Relaxed structures: I4/m Hf5Te4(100) on I-42d CuAlTe2(110)

4 cells of Hf5Te4(100) on 3 of CuAlTe2(110), with [001] along [1-11]; the film is strained by −2.3% and −2.9% in the plane and +2.6% along its normal. The learned potential PET-MAD placed the film on the substrate, for up to three pairs of terminations. DFT then relaxed up to 6 Å on each side of the interface, with the rest of the substrate held and the rest of the film rigid, and the same atoms of each slab alone.

The interface (27 Al, 27 Cu, 60 Hf and 102 Te atoms), relaxed in r2SCAN+rVV10:
216
Lattice="7.3394 0 0 0.1212 20.8014 0 0 0 50.4" pbc="T T F"
Te 7.248 2.566 7.265
Te 4.842 9.5 7.265
Te 2.436 16.433 7.265
Te 2.344 6.087 7.606
Te 7.277 13.021 7.606
Te 4.871 19.955 7.606
Cu 6.935 0.307 8.306
Cu 4.529 7.241 8.306
Cu 2.123 14.175 8.306
Al 1.873 3.648 8.398
Al 6.806 10.582 8.398
Al 4.4 17.515 8.398
Cu 6.497 3.397 9.558
Cu 4.091 10.33 9.558
Cu 1.685 17.264 9.558
Al 3.651 0.074 9.77
Te 3.84 2.682 9.796
Te 6.152 5.999 9.779
Al 1.245 7.007 9.77
Te 1.434 9.616 9.796
Te 3.746 12.933 9.779
Al 6.178 13.941 9.77
Te 6.367 16.549 9.796
Te 1.34 19.867 9.779
Cu 2.492 3.472 11.84
Cu 0.086 10.406 11.84
Cu 5.019 17.339 11.84
Te 0.058 2.599 11.858
Te 2.444 6.05 11.929
Al 4.923 6.899 11.901
Te 4.991 9.533 11.858
Te 7.377 12.984 11.929
Al 2.517 13.833 11.901
Te 2.585 16.466 11.858
Te 4.971 19.918 11.929
Al 7.45 20.767 11.901
Cu 3.67 0 14.017
Te 3.663 2.569 13.979
Al 6.136 3.467 14.017
Cu 1.264 6.934 14.017
Te 1.257 9.503 13.979
Al 3.73 10.401 14.017
Cu 6.197 13.868 14.017
Te 6.19 16.437 13.979
Al 1.324 17.334 14.017
Te 6.173 6.098 14.055
Te 3.767 13.032 14.055
Te 1.361 19.966 14.055
Cu 0 0 16.145
Al 2.467 3.467 16.145
Te 2.504 6.098 16.107
Cu 4.933 6.934 16.145
Al 0.061 10.401 16.145
Te 0.098 13.032 16.107
Cu 2.527 13.868 16.145
Al 4.994 17.334 16.145
Te 5.031 19.966 16.107
Te 7.333 2.569 16.183
Te 4.926 9.503 16.183
Te 2.52 16.437 16.183
Te 6.13 6.036 18.234
Te 3.724 12.97 18.234
Te 1.317 19.904 18.234
Al 3.67 0 18.272
Te 3.707 2.631 18.31
Cu 6.136 3.467 18.272
Al 1.264 6.934 18.272
Te 1.301 9.565 18.31
Cu 3.73 10.401 18.272
Al 6.197 13.868 18.272
Te 6.234 16.499 18.31
Cu 1.324 17.334 18.272
Cu 2.387 3.49 20.349
Te 5.018 9.572 20.273
Al 2.489 13.974 20.343
Te 5.004 19.886 20.321
Al 7.334 0.019 20.372
Te 7.317 2.644 20.448
Cu 0.105 10.424 20.422
Te 2.496 16.594 20.406
Cu 4.951 17.32 20.374
Te 2.462 6.071 20.468
Al 4.967 6.942 20.457
Te 7.378 13.005 20.456
Cu 3.559 0.35 22.074
Cu 1.014 7.27 22.155
Al 3.651 10.667 22.241
Te 3.774 13.246 22.489
Te 6.081 16.54 22.513
Te 1.434 20.025 22.493
Te 3.517 2.816 22.626
Te 1.27 9.726 22.601
Cu 6.337 13.994 22.587
Al 1.217 17.342 22.618
Al 6.09 3.303 22.711
Te 6.208 6.015 22.68
Te 5.059 20.18 23.93
Te 5.217 9.778 24.034
Cu 1.907 14.009 23.979
Cu 7.298 0.209 24.405
Al 0.07 10.998 24.725
Te 2.375 16.392 24.781
Al 4.947 17.47 24.805
Cu 5.073 6.381 24.932
Te 7.032 13.517 24.987
Te 6.933 2.584 25.236
Al 3.312 2.286 25.302
Te 3.24 4.984 26.01
Te 6.958 7.79 26.235
Te 3.153 8.527 26.225
Te 7.156 19.208 26.3
Te 3.261 19.361 26.406
Hf 5.116 0.526 26.773
Hf 1.382 0.63 26.984
Hf 5.438 10.215 26.975
Hf 1.204 10.21 27.275
Hf 4.856 6.772 27.799
Hf 1.542 17.602 27.815
Hf 5.178 17.738 27.767
Hf 1.616 6.728 27.865
Te 3.315 11.878 28.395
Te 3.275 1.862 28.709
Te 6.86 1.864 28.739
Te 6.884 12.039 28.687
Hf 3.281 8.917 29.236
Hf 6.893 8.885 29.215
Hf 7.044 19.592 29.235
Hf 3.312 19.587 29.287
Te 6.994 16.441 29.649
Te 6.901 5.842 29.694
Te 3.357 16.445 29.686
Te 3.254 5.85 29.918
Hf 1.473 11.026 30.606
Hf 5.046 11.038 30.644
Hf 1.377 0.68 30.663
Hf 5.05 0.667 30.679
Hf 1.383 7.566 31.28
Hf 5.118 7.591 31.266
Hf 1.48 17.994 31.302
Hf 5.175 18.009 31.304
Te 1.402 3.324 31.646
Te 1.466 13.7 31.59
Te 5.126 13.712 31.608
Te 5.071 3.322 31.657
Te 3.263 9.568 32.298
Te 6.933 9.568 32.298
Te 3.324 19.968 32.298
Te 6.993 19.968 32.298
Hf 3.242 5.265 32.615
Hf 6.912 5.265 32.615
Hf 3.302 15.666 32.615
Hf 6.972 15.666 32.615
Hf 3.232 1.849 33.267
Hf 6.901 1.849 33.267
Hf 3.292 12.25 33.267
Hf 6.962 12.25 33.267
Te 1.408 6.89 34.147
Te 5.077 6.89 34.147
Te 1.468 17.29 34.147
Te 5.138 17.29 34.147
Hf 1.4 3.849 34.692
Hf 5.069 3.849 34.692
Hf 1.46 14.25 34.692
Hf 5.13 14.25 34.692
Te 1.392 0.808 35.239
Te 5.062 0.808 35.239
Te 1.453 11.208 35.239
Te 5.123 11.208 35.239
Hf 3.235 5.855 36.118
Hf 6.905 5.855 36.118
Hf 3.296 16.255 36.118
Hf 6.965 16.255 36.118
Hf 3.229 2.431 36.766
Hf 6.899 2.431 36.766
Hf 3.29 12.831 36.766
Hf 6.96 12.831 36.766
Te 3.267 8.53 37.082
Te 6.937 8.53 37.082
Te 3.328 18.931 37.082
Te 6.997 18.931 37.082
Te 1.398 4.379 37.748
Te 5.068 4.379 37.748
Te 1.459 14.78 37.748
Te 5.128 14.78 37.748
Hf 1.378 0.124 38.086
Hf 5.047 0.124 38.086
Hf 1.438 10.525 38.086
Hf 5.108 10.525 38.086
Hf 1.43 7.027 38.738
Hf 5.1 7.027 38.738
Hf 1.491 17.428 38.738
Hf 5.161 17.428 38.738
Te 3.214 1.796 39.643
Te 6.884 1.796 39.643
Te 3.275 12.197 39.643
Te 6.944 12.197 39.643
Hf 3.27 9.078 40.096
Hf 6.94 9.078 40.096
Hf 3.331 19.479 40.096
Hf 7 19.479 40.096
Te 3.266 6.002 40.768
Te 6.936 6.002 40.768
Te 3.326 16.403 40.768
Te 6.996 16.403 40.768
Hf 1.377 0.517 41.429
Hf 5.046 0.517 41.429
Hf 1.437 10.917 41.429
Hf 5.107 10.917 41.429
Hf 1.435 7.838 42.015
Hf 5.104 7.838 42.015
Hf 1.495 18.239 42.015
Hf 5.165 18.239 42.015
Te 3.27 9.658 43.275
Te 6.94 9.658 43.275
Te 3.331 20.058 43.275
Te 7 20.058 43.275

The strained slab of I4/m Hf5Te4(100) alone (60 Hf and 48 Te atoms), relaxed in r2SCAN+rVV10:
108
Lattice="7.3394 0 0 0.1212 20.8014 0 0 0 30.24" pbc="T T F"
Te 3.083 8.662 6.556
Te 6.753 8.662 6.556
Te 3.144 19.063 6.556
Te 6.813 19.063 6.556
Hf 1.189 0.096 7.784
Hf 4.859 0.096 7.784
Hf 1.25 10.497 7.784
Hf 4.919 10.497 7.784
Hf 1.246 7.37 8.388
Hf 4.916 7.37 8.388
Hf 1.307 17.771 8.388
Hf 4.976 17.771 8.388
Te 3.026 1.915 9.065
Te 6.696 1.915 9.065
Te 3.087 12.316 9.065
Te 6.757 12.316 9.065
Hf 3.083 9.23 9.701
Hf 6.753 9.23 9.701
Hf 3.143 19.631 9.701
Hf 6.813 19.631 9.701
Te 3.078 6.131 10.193
Te 6.748 6.131 10.193
Te 3.139 16.532 10.193
Te 6.809 16.532 10.193
Hf 1.192 0.903 11.083
Hf 4.862 0.903 11.083
Hf 1.253 11.304 11.083
Hf 4.922 11.304 11.083
Hf 1.245 7.817 11.704
Hf 4.914 7.817 11.704
Hf 1.305 18.218 11.704
Hf 4.975 18.218 11.704
Te 1.222 3.546 12.059
Te 4.892 3.546 12.059
Te 1.283 13.947 12.059
Te 4.953 13.947 12.059
Te 3.084 9.799 12.727
Te 6.754 9.799 12.727
Te 3.145 20.2 12.727
Te 6.815 20.2 12.727
Hf 3.063 5.496 13.044
Hf 6.733 5.496 13.044
Hf 3.124 15.897 13.044
Hf 6.793 15.897 13.044
Hf 3.053 2.081 13.695
Hf 6.723 2.081 13.695
Hf 3.113 12.482 13.695
Hf 6.783 12.482 13.695
Te 1.229 7.121 14.575
Te 4.899 7.121 14.575
Te 1.29 17.522 14.575
Te 4.959 17.522 14.575
Hf 1.221 4.081 15.121
Hf 4.891 4.081 15.121
Hf 1.282 14.482 15.121
Hf 4.951 14.482 15.121
Te 1.214 1.039 15.668
Te 4.883 1.039 15.668
Te 1.274 11.44 15.668
Te 4.944 11.44 15.668
Hf 3.057 6.086 16.547
Hf 6.726 6.086 16.547
Hf 3.117 16.487 16.547
Hf 6.787 16.487 16.547
Hf 3.05 2.662 17.195
Hf 6.72 2.662 17.195
Hf 3.111 13.063 17.195
Hf 6.781 13.063 17.195
Te 3.088 8.762 17.511
Te 6.758 8.762 17.511
Te 3.149 19.163 17.511
Te 6.819 19.163 17.511
Te 1.22 4.611 18.176
Te 4.889 4.611 18.176
Te 1.28 15.011 18.176
Te 4.95 15.011 18.176
Hf 1.199 0.355 18.515
Hf 4.869 0.355 18.515
Hf 1.26 10.756 18.515
Hf 4.929 10.756 18.515
Hf 1.252 7.259 19.167
Hf 4.921 7.259 19.167
Hf 1.312 17.659 19.167
Hf 4.982 17.659 19.167
Te 3.035 2.028 20.072
Te 6.705 2.028 20.072
Te 3.096 12.428 20.072
Te 6.766 12.428 20.072
Hf 3.091 9.31 20.524
Hf 6.761 9.31 20.524
Hf 3.152 19.71 20.524
Hf 6.822 19.71 20.524
Te 3.087 6.234 21.196
Te 6.757 6.234 21.196
Te 3.148 16.635 21.196
Te 6.817 16.635 21.196
Hf 1.198 0.748 21.857
Hf 4.867 0.748 21.857
Hf 1.258 11.149 21.857
Hf 4.928 11.149 21.857
Hf 1.256 8.069 22.444
Hf 4.926 8.069 22.444
Hf 1.317 18.47 22.444
Hf 4.986 18.47 22.444
Te 3.091 9.889 23.704
Te 6.761 9.889 23.704
Te 3.152 20.29 23.704
Te 6.822 20.29 23.704
